Relaxed crystal structures

Y16Rh15Sn (Fm-3m), relaxed in r2SCAN:
{"group": "Fm-3m", "cell": {"a": 13.762}, "sites": [["Y", "32f", 0.1239, 0.1239, 0.1239], ["Y", "32f", 0.3708, 0.3708, 0.3708], ["Rh", "4a", 0, 0, 0], ["Rh", "8c", 0.25, 0.25, 0.25], ["Rh", "24d", 0, 0.25, 0.25], ["Rh", "24e", 0.2517, 0, 0], ["Sn", "4b", 0.5, 0.5, 0.5]]}

Y16Rh15Cd (Fm-3m), relaxed in r2SCAN:
{"group": "Fm-3m", "cell": {"a": 13.739}, "sites": [["Y", "32f", 0.1242, 0.1242, 0.1242], ["Y", "32f", 0.3715, 0.3715, 0.3715], ["Rh", "4a", 0, 0, 0], ["Rh", "8c", 0.25, 0.25, 0.25], ["Rh", "24d", 0, 0.25, 0.25], ["Rh", "24e", 0.2515, 0, 0], ["Cd", "4b", 0.5, 0.5, 0.5]]}

Y16VRh15 (Fm-3m), relaxed in r2SCAN:
{"group": "Fm-3m", "cell": {"a": 13.706}, "sites": [["Y", "32f", 0.1273, 0.1273, 0.1273], ["Y", "32f", 0.3755, 0.3755, 0.3755], ["V", "4a", 0, 0, 0], ["Rh", "4b", 0.5, 0.5, 0.5], ["Rh", "8c", 0.25, 0.25, 0.25], ["Rh", "24d", 0, 0.25, 0.25], ["Rh", "24e", 0.2471, 0, 0]]}

YRh (Pm-3m), relaxed in LDA:
{"group": "Pm-3m", "cell": {"a": 3.351}, "sites": [["Y", "1a", 0, 0, 0], ["Rh", "1b", 0.5, 0.5, 0.5]]}

Y16Rh15As (Fm-3m), relaxed in r2SCAN:
{"group": "Fm-3m", "cell": {"a": 13.71}, "sites": [["Y", "32f", 0.1246, 0.1246, 0.1246], ["Y", "32f", 0.3738, 0.3738, 0.3738], ["Rh", "4a", 0, 0, 0], ["Rh", "8c", 0.25, 0.25, 0.25], ["Rh", "24d", 0, 0.25, 0.25], ["Rh", "24e", 0.2475, 0, 0], ["As", "4b", 0.5, 0.5, 0.5]]}

Y16Rh15In (Fm-3m), relaxed in r2SCAN:
{"group": "Fm-3m", "cell": {"a": 13.752}, "sites": [["Y", "32f", 0.1241, 0.1241, 0.1241], ["Y", "32f", 0.371, 0.371, 0.371], ["Rh", "4a", 0, 0, 0], ["Rh", "8c", 0.25, 0.25, 0.25], ["Rh", "24d", 0, 0.25, 0.25], ["Rh", "24e", 0.2522, 0, 0], ["In", "4b", 0.5, 0.5, 0.5]]}

Y16TiRh15 (Fm-3m), relaxed in r2SCAN:
{"group": "Fm-3m", "cell": {"a": 13.717}, "sites": [["Y", "32f", 0.1276, 0.1276, 0.1276], ["Y", "32f", 0.3757, 0.3757, 0.3757], ["Ti", "4a", 0, 0, 0], ["Rh", "4b", 0.5, 0.5, 0.5], ["Rh", "8c", 0.25, 0.25, 0.25], ["Rh", "24d", 0, 0.25, 0.25], ["Rh", "24e", 0.2484, 0, 0]]}
